Relaxed structures: Fm-3m YH2(110) on Pm-3m SrTiO3(100)

5 cells of YH2(110) on 6 of SrTiO3(100), with [1-11] along [012]; the film is strained by +0.8% and −4.9% in the plane and +0.3% along its normal. The learned potential PET-MAD placed the film on the substrate, for up to three pairs of terminations. DFT then relaxed up to 6 Å on each side of the interface, with the rest of the substrate held and the rest of the film rigid, and the same atoms of each slab alone.

The interface (70 H, 90 O, 30 Sr, 30 Ti and 35 Y atoms), relaxed in r2SCAN+rVV10:
255
Lattice="3.902 7.804 0 -7.804 7.804 0 0 0 44.8" pbc="T T F"
O -1.954 5.85 6.878
O 1.948 5.85 6.878
O -5.856 9.752 6.878
O -1.954 9.752 6.878
O 1.948 9.752 6.878
O -1.954 13.654 6.878
Sr -3.898 3.904 7.087
Sr 0.004 3.904 7.087
Sr -7.8 7.806 7.087
Sr -3.898 7.806 7.087
Sr 0.004 7.806 7.087
Sr -3.898 11.708 7.087
O -0.001 1.949 8.824
Ti -1.95 1.952 8.779
O -1.952 3.9 8.823
O 1.95 3.9 8.823
Ti -5.852 5.854 8.779
O -3.903 5.851 8.824
Ti -1.95 5.854 8.779
O -0.001 5.851 8.824
Ti 1.952 5.854 8.779
O -5.854 7.802 8.823
O -1.952 7.802 8.823
O 1.95 7.802 8.823
Ti -5.852 9.756 8.779
O -3.903 9.753 8.824
Ti -1.95 9.756 8.779
O -0.001 9.753 8.824
O -1.952 11.704 8.823
O -3.903 13.655 8.824
Sr -3.9 3.903 10.832
Sr 0.002 3.903 10.832
O -1.952 5.851 10.79
O 1.95 5.851 10.79
Sr -7.802 7.805 10.832
Sr -3.9 7.805 10.832
Sr 0.002 7.805 10.832
O -5.854 9.753 10.79
O -1.952 9.753 10.79
O 1.95 9.753 10.79
Sr -3.9 11.707 10.832
O -1.952 13.655 10.79
Ti -1.951 1.951 12.725
O 0 1.951 12.725
O -1.951 3.902 12.725
O 1.951 3.902 12.725
Ti -5.853 5.853 12.725
O -3.902 5.853 12.725
Ti -1.951 5.853 12.725
O 0 5.853 12.725
Ti 1.951 5.853 12.725
O -5.853 7.804 12.725
O -1.951 7.804 12.725
O 1.951 7.804 12.725
Ti -5.853 9.755 12.725
O -3.902 9.755 12.725
Ti -1.951 9.755 12.725
O 0 9.755 12.725
O -1.951 11.706 12.725
O -3.902 13.657 12.725
Sr 0 0 14.676
O -1.951 1.951 14.676
Sr -3.902 3.902 14.676
Sr 0 3.902 14.676
O -5.853 5.853 14.676
O -1.951 5.853 14.676
O 1.951 5.853 14.676
Sr -3.902 7.804 14.676
Sr 0 7.804 14.676
O -5.853 9.755 14.676
O -1.951 9.755 14.676
Sr -3.902 11.706 14.676
Ti -1.951 1.951 16.627
O 0 1.951 16.627
O -1.951 3.902 16.627
O 1.951 3.902 16.627
Ti -5.853 5.853 16.627
O -3.902 5.853 16.627
Ti -1.951 5.853 16.627
O 0 5.853 16.627
Ti 1.951 5.853 16.627
O -5.853 7.804 16.627
O -1.951 7.804 16.627
O 1.951 7.804 16.627
Ti -5.853 9.755 16.627
O -3.902 9.755 16.627
Ti -1.951 9.755 16.627
O 0 9.755 16.627
O -1.951 11.706 16.627
O -3.902 13.657 16.627
Sr 0 0 18.578
O -1.951 1.951 18.578
Sr -3.902 3.902 18.578
Sr 0 3.902 18.578
O -5.853 5.853 18.578
O -1.951 5.853 18.578
O 1.951 5.853 18.578
Sr -3.902 7.804 18.578
Sr 0 7.804 18.578
O -5.853 9.755 18.578
O -1.951 9.755 18.578
Sr -3.902 11.706 18.578
Ti -1.96 1.96 20.489
O -1.965 3.876 20.526
Ti -5.843 5.845 20.489
Ti -1.945 5.846 20.49
O 0.013 5.845 20.522
Ti 1.954 5.86 20.486
O -5.865 7.796 20.515
O 1.965 7.813 20.516
Ti -5.855 9.749 20.486
O -3.913 9.764 20.522
Ti -1.956 9.762 20.49
O -1.935 11.733 20.527
O -0.006 1.968 20.553
O -3.893 5.865 20.574
O -1.95 7.804 20.627
O -0.008 9.743 20.574
O -3.895 13.641 20.552
O 1.952 3.902 20.67
Sr 0 0.001 22.355
Sr -0.045 3.88 22.447
Sr -3.943 7.797 22.413
Sr 0.044 7.812 22.414
Sr -3.855 11.73 22.446
Sr -3.901 3.903 22.498
O -1.853 5.662 22.47
O 1.98 6.055 22.515
O -5.879 9.553 22.515
O -2.047 9.946 22.47
O -5.834 5.899 22.621
O 1.933 9.713 22.622
O -1.949 7.805 24.056
O -5.851 11.707 24.165
Ti 2.105 5.786 24.325
Ti -1.868 5.96 24.268
Ti -2.032 9.65 24.269
Ti -6.005 9.824 24.326
O -3.788 5.871 24.416
O -0.112 9.741 24.419
O -0.043 1.677 24.481
Ti -5.678 5.839 24.503
O 0.06 5.899 24.519
O -3.958 9.712 24.52
Ti 1.778 9.773 24.503
O -3.856 13.935 24.481
O -1.97 3.868 24.674
O -1.929 11.744 24.673
O -5.757 7.849 25.014
O 1.858 7.763 25.006
Y 0 0.002 26.138
H 2.422 5.556 26.371
H -6.32 10.063 26.371
H -1.698 6.575 26.477
H -2.201 9.039 26.477
Y 0.532 6.515 26.657
Y -4.432 9.104 26.66
Y -2.383 4.532 26.832
H -4.562 5.259 26.77
H 0.662 10.357 26.772
Y -1.514 11.081 26.831
H -0.214 4.454 26.869
H -3.684 11.164 26.869
H 2.085 7.64 27.561
H -5.991 7.992 27.578
H -3.459 14.412 28.447
H -0.442 1.204 28.454
Y 0.425 3.18 28.5
H 1.33 5.234 28.475
H -5.226 10.383 28.476
Y -4.322 12.435 28.502
H -1.709 3.53 28.595
H -2.95 5.848 28.571
Y -5.163 6.24 28.612
H 0.135 7.477 28.568
Y -1.949 7.808 28.637
H -4.032 8.137 28.566
Y 1.264 9.377 28.613
H -0.948 9.768 28.571
H -2.188 12.086 28.593
Y 0.002 0.004 30.4
H 0.987 1.983 30.352
H -0.167 4.24 30.355
Y -2.339 4.682 30.392
H -4.506 5.118 30.414
Y 0.755 6.224 30.417
H -1.399 6.677 30.41
H -5.657 7.428 30.387
H 1.759 8.188 30.388
H -2.498 8.939 30.41
Y -4.653 9.392 30.417
H 0.607 10.499 30.416
Y -1.559 10.934 30.392
H -3.73 11.375 30.356
H -4.885 13.633 30.351
H -0.569 1.145 32.229
Y 0.392 3.126 32.228
H -1.767 3.545 32.229
H 1.354 5.106 32.229
H -2.91 5.828 32.229
Y -5.071 6.247 32.228
H 0.211 7.389 32.229
Y -1.949 7.808 32.228
H -4.109 8.228 32.229
Y 1.173 9.369 32.228
H -0.987 9.788 32.229
H -5.251 10.51 32.229
H -2.13 12.071 32.229
Y -4.29 12.49 32.228
H -3.328 14.471 32.229
Y 0.003 0.004 34.051
H 0.954 2.004 34.07
H -0.17 4.252 34.072
Y -2.339 4.686 34.051
H -4.509 5.125 34.07
Y 0.783 6.247 34.051
H -1.387 6.686 34.07
H -5.633 7.373 34.072
H 1.734 8.247 34.07
H -2.512 8.934 34.072
Y -4.68 9.369 34.051
H 0.61 10.495 34.072
Y -1.558 10.93 34.051
H -3.729 11.368 34.07
H -4.853 13.617 34.072
H -0.575 1.161 35.907
H -1.763 3.536 35.905
H 1.359 5.097 35.905
H -2.917 5.843 35.907
H 0.205 7.404 35.907
H -4.104 8.219 35.905
H -0.983 9.78 35.905
H -5.258 10.525 35.907
H -2.136 12.086 35.907
H -3.324 14.462 35.905
Y 0.394 3.127 35.95
Y -5.069 6.249 35.95
Y -1.948 7.809 35.95
Y 1.174 9.37 35.95
Y -4.289 12.492 35.95
Y -2.333 4.69 37.578
Y 0.789 6.251 37.578
Y -7.795 7.812 37.578
Y -4.674 9.372 37.578
Y -1.552 10.933 37.578
H -0.199 4.324 37.909
H -4.469 5.063 37.916
H 2.923 5.885 37.909
H -1.348 6.623 37.916
H -5.662 7.446 37.909
H 1.774 8.184 37.916
H -2.54 9.007 37.909
H -6.811 9.745 37.916
H 0.581 10.567 37.909
H -3.689 11.306 37.916

The strained slab of Fm-3m YH2(110) alone (70 H and 35 Y atoms), relaxed in r2SCAN+rVV10:
105
Lattice="3.902 7.804 0 -7.804 7.804 0 0 0 25.6" pbc="T T F"
H -0.192 4.304 7.169
H -4.477 5.073 7.168
H 2.929 5.865 7.169
H -1.355 6.634 7.167
H -5.655 7.425 7.169
H 1.767 8.195 7.168
H -2.533 8.986 7.17
H -6.818 9.756 7.167
H 0.588 10.547 7.169
H -3.696 11.316 7.167
Y -2.335 4.689 7.46
Y 0.787 6.249 7.459
Y -7.797 7.81 7.459
Y -4.676 9.371 7.46
Y -1.554 10.932 7.46
H -0.577 1.167 9.118
Y 0.396 3.127 9.1
H -1.753 3.526 9.118
H 1.369 5.087 9.118
H -2.919 5.85 9.118
Y -5.067 6.249 9.1
H 0.203 7.41 9.118
Y -1.945 7.81 9.1
H -4.094 8.209 9.119
Y 1.176 9.37 9.1
H -0.972 9.77 9.119
H -5.26 10.532 9.118
H -2.138 12.093 9.118
Y -4.287 12.492 9.1
H -3.314 14.452 9.118
H 0.959 2.004 10.967
H -0.17 4.249 10.968
Y -2.337 4.687 10.968
H -4.504 5.126 10.968
Y 0.785 6.248 10.968
H -1.382 6.687 10.968
H -5.632 7.37 10.968
Y -7.799 7.809 10.968
H 1.74 8.248 10.967
H -2.511 8.931 10.968
Y -4.678 9.37 10.969
H 0.611 10.492 10.968
Y -1.556 10.93 10.969
H -3.723 11.369 10.967
H -4.852 13.613 10.968
H -0.567 1.146 12.806
Y 0.395 3.126 12.805
H -1.765 3.545 12.806
H 1.357 5.106 12.806
H -2.908 5.828 12.806
Y -5.068 6.247 12.805
H 0.214 7.389 12.806
Y -1.947 7.808 12.805
H -4.106 8.228 12.806
Y 1.175 9.369 12.805
H -0.985 9.789 12.806
H -5.249 10.51 12.806
H -2.127 12.071 12.806
Y -4.288 12.49 12.805
H -3.326 14.471 12.806
H 0.956 2.004 14.647
H -0.168 4.252 14.649
Y -2.336 4.687 14.628
H -4.506 5.125 14.647
Y 0.785 6.247 14.628
H -1.385 6.686 14.647
H -5.631 7.373 14.649
Y -7.799 7.808 14.628
H 1.737 8.247 14.647
H -2.509 8.934 14.649
Y -4.677 9.369 14.628
H 0.612 10.495 14.649
Y -1.556 10.93 14.628
H -3.726 11.368 14.647
H -4.85 13.617 14.649
H -0.573 1.161 16.483
Y 0.396 3.127 16.527
H -1.761 3.537 16.482
H 1.361 5.097 16.482
H -2.914 5.843 16.483
Y -5.067 6.249 16.527
H 0.208 7.404 16.483
Y -1.945 7.809 16.527
H -4.102 8.219 16.482
Y 1.176 9.37 16.527
H -0.98 9.78 16.482
H -5.255 10.525 16.483
H -2.134 12.086 16.483
Y -4.286 12.492 16.527
H -3.321 14.462 16.482
Y -2.33 4.69 18.155
Y 0.791 6.251 18.155
Y -7.793 7.812 18.155
Y -4.672 9.373 18.155
Y -1.55 10.933 18.155
H -0.197 4.324 18.486
H -4.467 5.063 18.493
H 2.925 5.885 18.486
H -1.345 6.624 18.493
H -5.659 7.446 18.486
H 1.776 8.184 18.493
H -2.538 9.007 18.486
H -6.808 9.745 18.493
H 0.584 10.567 18.486
H -3.686 11.306 18.493

The interface (70 H, 90 O, 30 Sr, 30 Ti and 35 Y atoms), relaxed in r2SCAN+rVV10:
255
Lattice="3.902 7.804 0 -7.804 7.804 0 0 0 44.8" pbc="T T F"
O 0.046 1.98 6.822
O -1.913 3.937 6.816
O -3.856 5.881 6.822
O 0.046 5.881 6.822
O -5.815 7.839 6.816
O -1.913 7.839 6.816
O 1.989 7.839 6.816
O -3.856 9.783 6.822
O 0.046 9.783 6.822
O -5.815 11.741 6.816
O -1.913 11.741 6.816
O -3.856 13.685 6.822
Ti -2.012 5.806 6.91
Ti 1.89 5.806 6.91
Ti -5.914 9.708 6.91
Ti -2.012 9.708 6.91
Ti 1.89 9.708 6.91
Ti -2.012 13.61 6.91
Sr -0.035 3.886 8.65
Sr -3.937 7.787 8.65
Sr -0.035 7.788 8.65
Sr 3.867 7.787 8.65
Sr -3.937 11.69 8.65
Sr -0.035 11.69 8.65
O -1.932 1.957 8.75
O -5.834 5.859 8.75
O -1.932 5.859 8.75
O 1.97 5.859 8.75
O -5.834 9.761 8.75
O -1.932 9.761 8.75
O 0.022 1.952 10.7
O -1.923 3.902 10.701
Ti -1.994 5.85 10.718
Ti 1.908 5.85 10.718
O -3.88 5.854 10.7
O 0.022 5.854 10.7
O -5.825 7.804 10.701
O -1.923 7.804 10.701
O 1.979 7.804 10.701
Ti -5.896 9.752 10.718
O -3.88 9.756 10.7
Ti -1.994 9.752 10.718
O 0.022 9.756 10.7
Ti 1.908 9.752 10.718
O -5.825 11.707 10.701
O -1.923 11.707 10.701
O -3.88 13.658 10.7
Ti -1.994 13.654 10.718
Sr 0 0 12.64
O -1.951 1.951 12.64
Sr -3.902 3.902 12.64
Sr 0 3.902 12.64
O -5.853 5.853 12.64
O -1.951 5.853 12.64
O 1.951 5.853 12.64
Sr -3.902 7.804 12.64
Sr 0 7.804 12.64
O -5.853 9.755 12.64
O -1.951 9.755 12.64
Sr -3.902 11.706 12.64
Ti -1.951 1.951 14.591
O 0 1.951 14.591
O -1.951 3.902 14.591
O 1.951 3.902 14.591
Ti -5.853 5.853 14.591
O -3.902 5.853 14.591
Ti -1.951 5.853 14.591
O 0 5.853 14.591
Ti 1.951 5.853 14.591
O -5.853 7.804 14.591
O -1.951 7.804 14.591
O 1.951 7.804 14.591
Ti -5.853 9.755 14.591
O -3.902 9.755 14.591
Ti -1.951 9.755 14.591
O 0 9.755 14.591
O -1.951 11.706 14.591
O -3.902 13.657 14.591
Sr 0 0 16.542
O -1.951 1.951 16.542
Sr -3.902 3.902 16.542
Sr 0 3.902 16.542
O -5.853 5.853 16.542
O -1.951 5.853 16.542
O 1.951 5.853 16.542
Sr -3.902 7.804 16.542
Sr 0 7.804 16.542
O -5.853 9.755 16.542
O -1.951 9.755 16.542
Sr -3.902 11.706 16.542
Ti -1.951 1.951 18.493
O 0 1.951 18.493
O -1.951 3.902 18.493
O 1.951 3.902 18.493
Ti -5.853 5.853 18.493
O -3.902 5.853 18.493
Ti -1.951 5.853 18.493
O 0 5.853 18.493
Ti 1.951 5.853 18.493
O -5.853 7.804 18.493
O -1.951 7.804 18.493
O 1.951 7.804 18.493
Ti -5.853 9.755 18.493
O -3.902 9.755 18.493
Ti -1.951 9.755 18.493
O 0 9.755 18.493
O -1.951 11.706 18.493
O -3.902 13.657 18.493
Sr 0 0 20.384
O -1.911 1.917 20.417
Sr -0.004 3.878 20.395
Sr -3.92 7.783 20.392
Sr 0.019 7.825 20.392
Sr -3.897 11.728 20.396
Sr -0.001 11.706 20.378
O -1.989 13.689 20.418
O 1.899 5.802 20.497
O -1.929 5.952 20.492
O -1.971 9.655 20.492
O -5.799 9.804 20.497
O -1.931 3.906 22.277
O -1.971 11.699 22.279
O 0.067 1.928 22.432
Ti -1.934 1.96 22.408
Ti -1.932 5.841 22.39
O -3.896 5.861 22.362
Ti 1.888 5.863 22.407
O -5.839 7.819 22.399
O 1.938 7.787 22.398
Ti -5.787 9.742 22.407
O -0.004 9.745 22.362
Ti -1.968 9.764 22.392
Ti -1.969 13.648 22.409
O -3.966 13.68 22.433
O -0.036 5.85 22.472
O -3.863 9.752 22.471
O -5.85 11.704 22.57
O -1.948 7.802 22.697
Sr -3.903 3.902 23.965
Sr 3.898 7.806 24.03
O -1.895 1.979 24.248
Sr 0 3.793 24.191
Sr -3.933 7.596 24.233
Sr 0.035 8.004 24.234
Sr -3.896 11.813 24.196
O -2.002 13.626 24.25
O -2.087 5.481 24.561
O 1.693 5.973 24.585
O -5.588 9.63 24.586
O -1.81 10.119 24.559
H -4.481 4.963 26.604
H 0.595 10.619 26.607
H -0.145 4.276 26.664
Y -2.262 4.894 26.695
Y 1.102 6.087 26.743
H -1.05 6.795 26.691
H -5.716 7.411 26.691
H 1.846 8.174 26.69
H -2.836 8.786 26.687
Y -4.987 9.503 26.741
Y -1.624 10.69 26.697
H -3.738 11.309 26.666
H 0.64 1.964 26.792
H -4.526 13.611 26.79
Y -3.888 15.59 27.26
H -1.783 3.575 28.504
H -2.888 5.843 28.521
Y -5.03 6.202 28.548
H 0.26 7.369 28.535
Y -1.94 7.791 28.541
H -4.14 8.212 28.536
Y 1.15 9.379 28.545
H -0.993 9.739 28.523
H -2.099 12.006 28.505
Y 0.371 3.169 28.624
H 1.421 5.06 28.616
H -5.305 10.521 28.617
Y -4.254 12.412 28.625
H -0.631 1.227 28.78
H -3.248 14.35 28.784
Y -2.333 4.681 30.419
H -4.504 5.092 30.41
Y 0.816 6.268 30.391
H -1.36 6.673 30.419
H -5.621 7.322 30.437
H 1.741 8.259 30.437
H -2.521 8.908 30.419
Y -4.697 9.313 30.39
H 0.624 10.488 30.409
Y -1.548 10.899 30.419
H 0.955 1.998 30.465
H -0.172 4.277 30.464
H -3.709 11.303 30.465
H -4.837 13.583 30.466
Y -3.892 15.594 30.513
H -0.56 1.128 32.276
Y 0.401 3.108 32.276
H -1.759 3.527 32.277
H 1.363 5.088 32.277
H -2.901 5.81 32.276
Y -5.062 6.229 32.276
H 0.22 7.371 32.276
Y -1.94 7.79 32.276
H -4.1 8.21 32.277
Y 1.181 9.351 32.276
H -0.979 9.771 32.277
H -5.243 10.493 32.276
H -2.121 12.053 32.276
Y -4.282 12.473 32.276
H -3.32 14.453 32.277
H 0.962 1.986 34.117
H -0.162 4.234 34.12
Y -2.33 4.669 34.098
H -4.5 5.108 34.117
Y 0.792 6.23 34.098
H -1.379 6.668 34.117
H -5.624 7.356 34.12
H 1.743 8.229 34.117
H -2.503 8.916 34.12
Y -4.671 9.351 34.098
H 0.619 10.477 34.12
Y -1.55 10.912 34.098
H -3.72 11.351 34.117
H -4.844 13.599 34.12
Y -3.891 15.594 34.098
H -0.567 1.143 35.954
Y 0.402 3.109 35.998
H -1.754 3.519 35.952
H 1.367 5.079 35.952
H -2.908 5.825 35.954
Y -5.061 6.231 35.998
H 0.214 7.386 35.954
Y -1.939 7.792 35.998
H -4.096 8.201 35.952
Y 1.183 9.353 35.998
H -0.974 9.762 35.952
H -5.249 10.508 35.954
H -2.127 12.068 35.954
Y -4.28 12.474 35.998
H -3.315 14.444 35.952
Y -2.324 4.672 37.626
Y 0.797 6.233 37.626
Y -7.787 7.794 37.626
Y -4.665 9.355 37.626
Y -1.544 10.915 37.626
H -0.19 4.306 37.956
H -4.461 5.045 37.964
H 2.931 5.867 37.956
H -1.339 6.606 37.964
H -5.653 7.428 37.956
H 1.782 8.167 37.964
H -2.531 8.989 37.956
H -6.802 9.727 37.964
H 0.59 10.55 37.956
H -3.68 11.288 37.964
